Relaxed structures from a DFT study of Sb on Ge's site at the Lomer edge dislocation in Ge (Fd-3m)

They can include metastable forms and reference structures, such as a clean host or a free molecule. Learned potentials proposed many of the starting structures, and made any amorphous part.

The defect in the dipole's cell (Ge559Sb, net moment 1 μB), relaxed in r2SCAN:
560
Lattice="19.962 -20.1924 -2.0262 19.9653 20.1924 1.9898 0 0 16.0607" pbc="T T T"
Ge 20.057 -18.031 -0.016
Ge 22.159 -16.588 -0.02
Ge 18.185 -16.537 -0.012
Ge 20.49 -12.269 -0.017
Ge 24.5 -12.272 -0.022
Ge 16.585 -12.213 -0.014
Ge 12.656 -12.09 -0.012
Ge 10.643 -10.767 -0.01
Ge 14.66 -10.767 -0.013
Ge 18.557 -10.795 -0.015
Ge 22.498 -10.82 -0.02
Ge 26.568 -10.85 -0.023
Ge 8.648 -6.776 -0.008
Ge 12.64 -6.774 -0.011
Ge 16.514 -6.611 -0.014
Ge 20.386 -6.495 -0.018
Ge 24.414 -6.458 -0.02
Ge 28.529 -6.327 -0.02
Ge 32.691 -6.329 -0.024
Ge 10.643 -5.476 -0.01
Ge 6.786 -5.267 -0.008
Ge 14.503 -5.266 -0.012
Ge 18.348 -5.057 -0.017
Ge 22.323 -5.034 -0.02
Ge 26.375 -4.953 -0.018
Ge 34.842 -4.952 -0.027
Ge 9.4 -1.312 -0.009
Ge 11.89 -1.312 -0.01
Ge 5.645 -0.821 -0.004
Ge 15.646 -0.82 -0.015
Ge 1.621 -0.743 0
Ge 19.669 -0.745 -0.016
Ge 23.7 -0.688 -0.015
Ge 37.519 -0.686 -0.031
Ge 27.762 -0.517 0.001
Ge 33.453 -0.518 -0.008
Ge 30.611 -4.858 0.065
Ge 19.691 -19.441 1.99
Ge 22.337 -15.155 1.988
Ge 18.362 -15.125 1.995
Ge 20.399 -13.693 1.991
Ge 24.427 -13.738 1.985
Ge 16.516 -13.584 1.994
Ge 10.644 -9.43 1.998
Ge 14.659 -9.427 1.995
Ge 18.555 -9.401 1.993
Ge 22.495 -9.369 1.988
Ge 26.563 -9.349 1.987
Ge 30.608 -9.332 1.98
Ge 8.632 -8.106 2
Ge 12.655 -8.105 1.996
Ge 16.583 -7.981 1.994
Ge 20.483 -7.922 1.99
Ge 24.495 -7.922 1.987
Ge 28.573 -7.833 1.99
Ge 10.645 -4.175 1.998
Ge 6.873 -3.906 2
Ge 14.418 -3.905 1.996
Ge 18.165 -3.641 1.991
Ge 22.143 -3.602 1.988
Ge 26.248 -3.492 1.988
Ge 34.969 -3.491 1.981
Ge 30.609 -3.23 1.997
Ge 8.873 -2.599 1.998
Ge 12.416 -2.601 1.997
Ge 5.197 -2.219 2.003
Ge 16.093 -2.218 1.993
Ge 20.04 -2.153 1.99
Ge 24.052 -2.107 1.989
Ge 37.164 -2.106 1.973
Ge 28.214 -1.966 1.981
Ge 33.001 -1.965 1.974
Ge 8.279 1.972 2.002
Ge 13.013 1.972 1.996
Ge 4.113 2.115 2.007
Ge 17.177 2.116 1.991
Ge 21.194 2.161 1.99
Ge 25.129 2.237 1.998
Ge 36.084 2.237 1.986
Ge 28.835 2.596 1.977
Ge 32.38 2.595 1.976
Ge 10.645 3.241 1.999
Ge 6.308 3.498 2.002
Ge 14.982 3.499 1.995
Ge 19.091 3.605 1.992
Ge 23.064 3.657 1.993
Ge 26.83 3.9 1.982
Ge 34.384 3.901 1.978
Ge 30.608 4.17 1.978
Ge 8.621 7.827 2.001
Ge 12.672 7.828 1.998
Ge 16.754 7.921 1.994
Ge 20.763 7.924 1.989
Ge 24.667 7.979 1.984
Ge 28.597 8.101 1.982
Ge 10.646 9.335 2.001
Ge 14.685 9.343 1.997
Ge 18.754 9.373 1.992
Ge 22.695 9.399 1.986
Ge 26.592 9.424 1.984
Ge 24.741 13.581 1.984
Ge 16.842 13.736 1.996
Ge 20.869 13.698 1.99
Ge 22.907 15.134 1.986
Ge 18.932 15.159 1.991
Ge 20.053 -18.033 3.997
Ge 22.156 -16.59 3.994
Ge 18.176 -16.547 3.997
Ge 20.491 -12.266 3.998
Ge 24.499 -12.272 3.994
Ge 16.583 -12.213 4.001
Ge 12.656 -12.091 4.004
Ge 26.567 -10.851 3.992
Ge 10.643 -10.767 4.005
Ge 14.659 -10.767 4.002
Ge 18.556 -10.795 4
Ge 22.499 -10.819 3.995
Ge 8.648 -6.775 4.007
Ge 12.641 -6.774 4.003
Ge 16.516 -6.61 4.001
Ge 20.39 -6.493 3.997
Ge 24.422 -6.453 3.993
Ge 28.554 -6.303 3.99
Ge 32.663 -6.303 3.987
Ge 10.643 -5.476 4.005
Ge 6.784 -5.267 4.007
Ge 14.505 -5.266 4.003
Ge 18.351 -5.058 3.999
Ge 22.329 -5.035 3.996
Ge 26.392 -4.956 3.993
Ge 34.824 -4.955 3.986
Ge 30.608 -4.771 3.997
Ge 9.4 -1.312 4.006
Ge 11.891 -1.312 4.005
Ge 5.641 -0.822 4.011
Ge 15.65 -0.821 4
Ge 1.612 -0.745 4.014
Ge 19.679 -0.746 3.998
Ge 23.714 -0.691 3.997
Ge 37.502 -0.689 3.981
Ge 27.819 -0.551 3.991
Ge 33.397 -0.549 3.984
Ge 7.868 0.556 4.009
Ge 13.422 0.556 4.003
Ge 3.766 0.696 4.013
Ge 17.524 0.698 3.998
Ge 21.56 0.752 3.996
Ge 25.588 0.827 3.993
Ge 35.628 0.829 3.982
Ge 29.361 1.309 3.987
Ge 31.855 1.31 3.987
Ge 10.646 4.777 4.007
Ge 6.439 4.96 4.01
Ge 14.852 4.959 4.003
Ge 18.915 5.038 3.999
Ge 22.888 5.068 3.999
Ge 26.746 5.263 3.989
Ge 34.47 5.264 3.984
Ge 30.609 5.472 3.986
Ge 8.595 6.31 4.009
Ge 12.695 6.31 4.006
Ge 16.824 6.456 4.002
Ge 20.852 6.501 3.999
Ge 24.734 6.608 3.992
Ge 28.611 6.77 3.989
Ge 32.605 6.771 3.986
Ge 14.692 10.843 4.008
Ge 18.758 10.825 4
Ge 22.698 10.792 3.994
Ge 26.594 10.764 3.991
Ge 24.671 12.211 3.992
Ge 16.758 12.273 4.003
Ge 20.77 12.271 3.997
Ge 12.681 12.359 4.014
Ge 19.113 16.593 4
Ge 23.091 16.551 3.995
Ge 21.216 18.039 3.996
Ge 19.691 -19.441 6.004
Ge 22.336 -15.156 6.002
Ge 18.362 -15.125 6.001
Ge 20.398 -13.695 6.001
Ge 24.425 -13.74 5.999
Ge 16.516 -13.585 6.009
Ge 10.644 -9.43 6.013
Ge 14.66 -9.427 6.009
Ge 18.556 -9.4 6.007
Ge 22.498 -9.368 6.002
Ge 26.568 -9.344 5.998
Ge 30.608 -9.331 5.995
Ge 8.631 -8.106 6.015
Ge 12.655 -8.105 6.011
Ge 16.584 -7.981 6.009
Ge 20.485 -7.921 6.005
Ge 24.498 -7.919 6.001
Ge 28.58 -7.824 5.997
Ge 10.645 -4.175 6.013
Ge 6.872 -3.905 6.015
Ge 14.419 -3.905 6.011
Ge 18.168 -3.641 6.006
Ge 22.148 -3.6 6.003
Ge 26.259 -3.492 5.999
Ge 34.958 -3.491 5.992
Ge 30.609 -3.23 5.996
Ge 8.873 -2.599 6.013
Ge 12.416 -2.601 6.012
Ge 5.196 -2.219 6.018
Ge 16.095 -2.218 6.008
Ge 20.044 -2.153 6.005
Ge 24.061 -2.11 6.003
Ge 37.156 -2.109 5.987
Ge 28.229 -1.967 5.998
Ge 32.987 -1.966 5.99
Ge 8.278 1.971 6.016
Ge 13.014 1.971 6.01
Ge 4.11 2.114 6.021
Ge 17.181 2.114 6.006
Ge 21.198 2.158 6.003
Ge 25.148 2.223 6
Ge 36.067 2.225 5.989
Ge 28.834 2.598 5.995
Ge 32.381 2.597 5.995
Ge 10.645 3.24 6.014
Ge 6.306 3.497 6.017
Ge 14.983 3.497 6.01
Ge 19.095 3.604 6.006
Ge 23.073 3.645 6.002
Ge 26.831 3.903 5.997
Ge 34.383 3.904 5.993
Ge 30.608 4.171 5.995
Ge 8.622 7.829 6.016
Ge 12.67 7.829 6.013
Ge 16.754 7.92 6.011
Ge 20.76 7.928 6.004
Ge 24.668 7.978 6
Ge 28.597 8.1 5.997
Ge 10.646 9.339 6.015
Ge 14.686 9.342 6.014
Ge 18.752 9.375 6.007
Ge 22.696 9.398 6.001
Ge 26.593 9.423 5.998
Ge 24.739 13.582 5.999
Ge 16.834 13.74 6.01
Ge 20.865 13.7 6.005
Ge 22.903 15.134 6.002
Ge 18.925 15.159 6.006
Ge 20.056 -18.031 8.01
Ge 22.159 -16.589 8.009
Ge 18.186 -16.536 8.007
Ge 20.489 -12.27 8.011
Ge 24.499 -12.273 8.005
Ge 16.584 -12.214 8.016
Ge 12.656 -12.09 8.018
Ge 26.567 -10.852 8.003
Ge 10.643 -10.767 8.02
Ge 14.659 -10.767 8.017
Ge 18.557 -10.795 8.014
Ge 22.497 -10.821 8.008
Ge 8.648 -6.775 8.022
Ge 12.641 -6.774 8.018
Ge 16.516 -6.61 8.016
Ge 20.39 -6.493 8.011
Ge 24.422 -6.453 8.007
Ge 28.555 -6.303 8.003
Ge 32.663 -6.303 8.001
Ge 10.643 -5.476 8.021
Ge 6.785 -5.267 8.022
Ge 14.505 -5.266 8.018
Ge 18.351 -5.058 8.014
Ge 22.33 -5.035 8.01
Ge 26.393 -4.956 8.005
Ge 34.824 -4.955 7.998
Ge 30.609 -4.77 7.997
Ge 9.4 -1.312 8.021
Ge 11.891 -1.312 8.02
Ge 5.641 -0.821 8.026
Ge 15.649 -0.821 8.015
Ge 1.612 -0.745 8.028
Ge 19.679 -0.746 8.013
Ge 23.714 -0.691 8.009
Ge 37.503 -0.689 7.993
Ge 27.819 -0.55 8.004
Ge 33.398 -0.549 7.996
Ge 7.868 0.555 8.024
Ge 13.422 0.556 8.017
Ge 3.766 0.696 8.028
Ge 17.524 0.697 8.013
Ge 21.559 0.752 8.01
Ge 25.588 0.828 8.008
Ge 35.628 0.829 7.996
Ge 29.361 1.31 8.004
Ge 31.855 1.31 8.003
Ge 10.646 4.776 8.021
Ge 6.439 4.96 8.024
Ge 14.852 4.96 8.017
Ge 18.916 5.036 8.013
Ge 22.888 5.068 8.005
Ge 26.747 5.263 8.006
Ge 34.47 5.264 8.001
Ge 30.609 5.472 8.003
Ge 8.596 6.309 8.022
Ge 12.694 6.311 8.02
Ge 16.826 6.453 8.016
Ge 20.853 6.5 8.008
Ge 24.734 6.607 8.006
Ge 28.611 6.77 8.004
Ge 32.605 6.771 8.001
Ge 14.687 10.85 8.019
Ge 18.756 10.825 8.015
Ge 22.697 10.793 8.008
Ge 26.594 10.763 8.006
Ge 24.67 12.211 8.006
Ge 16.755 12.274 8.017
Ge 20.768 12.272 8.011
Ge 12.673 12.369 8.021
Ge 19.108 16.594 8.014
Ge 23.088 16.552 8.01
Ge 21.212 18.039 8.011
Ge 19.702 -19.439 10.018
Ge 22.337 -15.155 10.017
Ge 18.362 -15.127 10.02
Ge 20.398 -13.695 10.019
Ge 24.427 -13.738 10.014
Ge 16.517 -13.584 10.024
Ge 10.644 -9.431 10.028
Ge 14.659 -9.427 10.024
Ge 18.555 -9.401 10.022
Ge 22.495 -9.37 10.015
Ge 26.564 -9.35 10.009
Ge 30.609 -9.332 10.01
Ge 8.632 -8.106 10.03
Ge 12.655 -8.105 10.026
Ge 16.583 -7.981 10.023
Ge 20.483 -7.922 10.019
Ge 24.495 -7.922 10.012
Ge 28.574 -7.832 10.003
Ge 10.645 -4.175 10.028
Ge 6.873 -3.906 10.03
Ge 14.418 -3.905 10.026
Ge 18.165 -3.641 10.021
Ge 22.143 -3.602 10.017
Ge 26.249 -3.492 10.009
Ge 34.97 -3.491 10.003
Ge 30.61 -3.227 9.997
Ge 8.874 -2.599 10.028
Ge 12.416 -2.601 10.028
Ge 5.197 -2.219 10.033
Ge 16.093 -2.217 10.023
Ge 20.04 -2.153 10.02
Ge 24.052 -2.106 10.017
Ge 37.165 -2.106 10.001
Ge 28.214 -1.965 10.014
Ge 33.003 -1.965 10.007
Ge 8.279 1.972 10.031
Ge 13.013 1.972 10.025
Ge 4.113 2.115 10.035
Ge 17.178 2.115 10.019
Ge 21.195 2.16 10.017
Ge 25.129 2.237 10.003
Ge 36.085 2.238 9.993
Ge 28.836 2.596 10.014
Ge 32.38 2.595 10.013
Ge 10.645 3.24 10.028
Ge 6.308 3.498 10.031
Ge 14.982 3.498 10.024
Ge 19.092 3.604 10.021
Ge 23.064 3.656 10.011
Ge 26.83 3.9 10.013
Ge 34.385 3.901 10.009
Ge 30.608 4.171 10.011
Ge 8.622 7.828 10.029
Ge 12.671 7.829 10.027
Ge 16.755 7.919 10.022
Ge 20.764 7.923 10.017
Ge 24.668 7.978 10.014
Ge 28.597 8.101 10.012
Ge 10.645 9.338 10.028
Ge 14.686 9.342 10.024
Ge 18.754 9.372 10.021
Ge 22.696 9.398 10.015
Ge 26.592 9.423 10.013
Ge 24.739 13.582 10.014
Ge 16.834 13.741 10.024
Ge 20.865 13.7 10.019
Ge 22.903 15.134 10.017
Ge 18.925 15.159 10.021
Ge 30.602 -4.854 11.93
Ge 20.057 -18.032 12.028
Ge 22.16 -16.588 12.025
Ge 18.183 -16.541 12.028
Ge 20.49 -12.269 12.027
Ge 24.5 -12.272 12.022
Ge 16.585 -12.213 12.032
Ge 12.657 -12.09 12.034
Ge 10.643 -10.767 12.035
Ge 14.66 -10.767 12.032
Ge 18.557 -10.794 12.03
Ge 22.499 -10.82 12.024
Ge 26.568 -10.85 12.019
Ge 8.648 -6.776 12.037
Ge 12.64 -6.775 12.033
Ge 16.514 -6.611 12.031
Ge 20.385 -6.495 12.026
Ge 24.412 -6.459 12.019
Ge 28.524 -6.329 12.015
Ge 32.686 -6.324 12.012
Ge 10.643 -5.477 12.036
Ge 6.785 -5.267 12.038
Ge 14.503 -5.267 12.033
Ge 18.347 -5.058 12.029
Ge 22.322 -5.034 12.025
Ge 26.372 -4.953 12.017
Ge 34.841 -4.953 12.01
Ge 9.4 -1.312 12.036
Ge 11.891 -1.312 12.035
Ge 5.644 -0.821 12.041
Ge 15.646 -0.821 12.03
Ge 1.621 -0.744 12.042
Ge 19.67 -0.744 12.026
Ge 23.7 -0.689 12.022
Ge 37.519 -0.686 12.006
Ge 27.762 -0.516 11.993
Ge 33.455 -0.513 11.985
Ge 7.87 0.556 12.038
Ge 13.421 0.557 12.032
Ge 3.772 0.698 12.042
Ge 17.519 0.699 12.027
Ge 21.551 0.753 12.024
Ge 25.556 0.851 12.009
Ge 35.662 0.852 11.999
Ge 29.357 1.302 12.023
Ge 31.859 1.303 12.023
Ge 10.646 4.777 12.035
Ge 6.439 4.959 12.039
Ge 14.853 4.959 12.032
Ge 18.915 5.038 12.028
Ge 22.89 5.065 12.023
Ge 26.745 5.264 12.019
Ge 34.471 5.264 12.015
Ge 30.609 5.474 12.017
Ge 8.595 6.309 12.037
Ge 12.695 6.31 12.034
Ge 16.824 6.455 12.031
Ge 20.854 6.499 12.027
Ge 24.733 6.608 12.022
Ge 28.61 6.77 12.019
Ge 32.606 6.772 12.016
Ge 14.692 10.843 12.03
Ge 18.759 10.823 12.028
Ge 22.698 10.792 12.023
Ge 26.594 10.763 12.021
Ge 24.67 12.211 12.021
Ge 16.759 12.271 12.029
Ge 20.77 12.271 12.025
Ge 12.681 12.36 12.029
Ge 19.114 16.593 12.028
Ge 23.091 16.551 12.025
Ge 21.216 18.04 12.026
Ge 19.702 -19.439 14.037
Ge 22.338 -15.155 14.033
Ge 18.362 -15.127 14.037
Ge 20.398 -13.695 14.034
Ge 24.427 -13.737 14.03
Ge 16.518 -13.584 14.039
Ge 10.644 -9.431 14.043
Ge 14.66 -9.427 14.04
Ge 18.556 -9.4 14.038
Ge 22.496 -9.369 14.032
Ge 26.563 -9.348 14.028
Ge 30.609 -9.34 14.025
Ge 8.631 -8.106 14.045
Ge 12.655 -8.105 14.041
Ge 16.583 -7.981 14.039
Ge 20.483 -7.92 14.035
Ge 24.496 -7.92 14.031
Ge 28.579 -7.837 14.029
Ge 10.645 -4.175 14.043
Ge 6.877 -3.906 14.045
Ge 14.414 -3.906 14.041
Ge 18.152 -3.641 14.036
Ge 22.111 -3.603 14.033
Ge 26.153 -3.509 14.03
Ge 35.061 -3.504 14.021
Sb 30.606 -3.148 14.03
Ge 8.876 -2.599 14.043
Ge 12.414 -2.6 14.043
Ge 5.205 -2.218 14.048
Ge 16.085 -2.218 14.039
Ge 20.02 -2.15 14.035
Ge 24.005 -2.107 14.034
Ge 37.214 -2.104 14.017
Ge 28.003 -1.89 14.027
Ge 33.209 -1.89 14.016
Ge 8.279 1.972 14.047
Ge 13.013 1.972 14.04
Ge 17.178 2.115 14.036
Ge 21.195 2.159 14.034
Ge 25.138 2.232 14.031
Ge 36.078 2.234 14.021
Ge 28.835 2.599 14.026
Ge 32.381 2.598 14.026
Ge 10.645 3.242 14.044
Ge 6.308 3.498 14.047
Ge 14.982 3.498 14.04
Ge 19.092 3.605 14.036
Ge 23.068 3.651 14.033
Ge 26.83 3.903 14.027
Ge 34.385 3.903 14.024
Ge 30.608 4.172 14.025
Ge 8.621 7.827 14.045
Ge 12.672 7.827 14.042
Ge 16.754 7.921 14.039
Ge 20.763 7.924 14.034
Ge 24.667 7.979 14.03
Ge 28.596 8.101 14.027
Ge 10.646 9.335 14.042
Ge 14.685 9.343 14.04
Ge 18.754 9.373 14.036
Ge 22.695 9.399 14.031
Ge 26.592 9.424 14.028
Ge 24.741 13.581 14.029
Ge 16.841 13.735 14.036
Ge 20.869 13.698 14.033
Ge 22.906 15.134 14.032
Ge 18.932 15.159 14.036
Ge 4.113 2.115 14.051
Ge 13.42 0.557 16.048
Ge 17.518 0.699 16.044
Ge 21.55 0.753 16.043
Ge 35.66 0.85 16.04
Ge 29.356 1.302 16.029
Ge 31.859 1.301 16.029
Ge 14.852 4.96 16.048
Ge 18.915 5.037 16.044
Ge 22.89 5.066 16.041
Ge 26.745 5.264 16.036
Ge 34.471 5.264 16.032
Ge 30.609 5.474 16.033
Ge 16.825 6.455 16.047
Ge 20.853 6.499 16.042
Ge 24.733 6.608 16.037
Ge 28.61 6.77 16.035
Ge 32.606 6.772 16.031
Ge 14.692 10.845 16.049
Ge 18.759 10.823 16.045
Ge 22.698 10.793 16.039
Ge 26.594 10.763 16.036
Ge 24.67 12.211 16.037
Ge 16.758 12.273 16.047
Ge 20.769 12.273 16.041
Ge 12.675 12.357 16.049
Ge 19.147 16.591 16.044
Ge 23.103 16.551 16.04
Ge 21.236 18.043 16.041
Ge 7.87 0.556 16.055
Ge 3.772 0.698 16.06
Ge 25.556 0.851 16.052
Ge 10.646 4.777 16.052
Ge 6.439 4.96 16.055
Ge 8.595 6.31 16.053
Ge 12.695 6.311 16.05
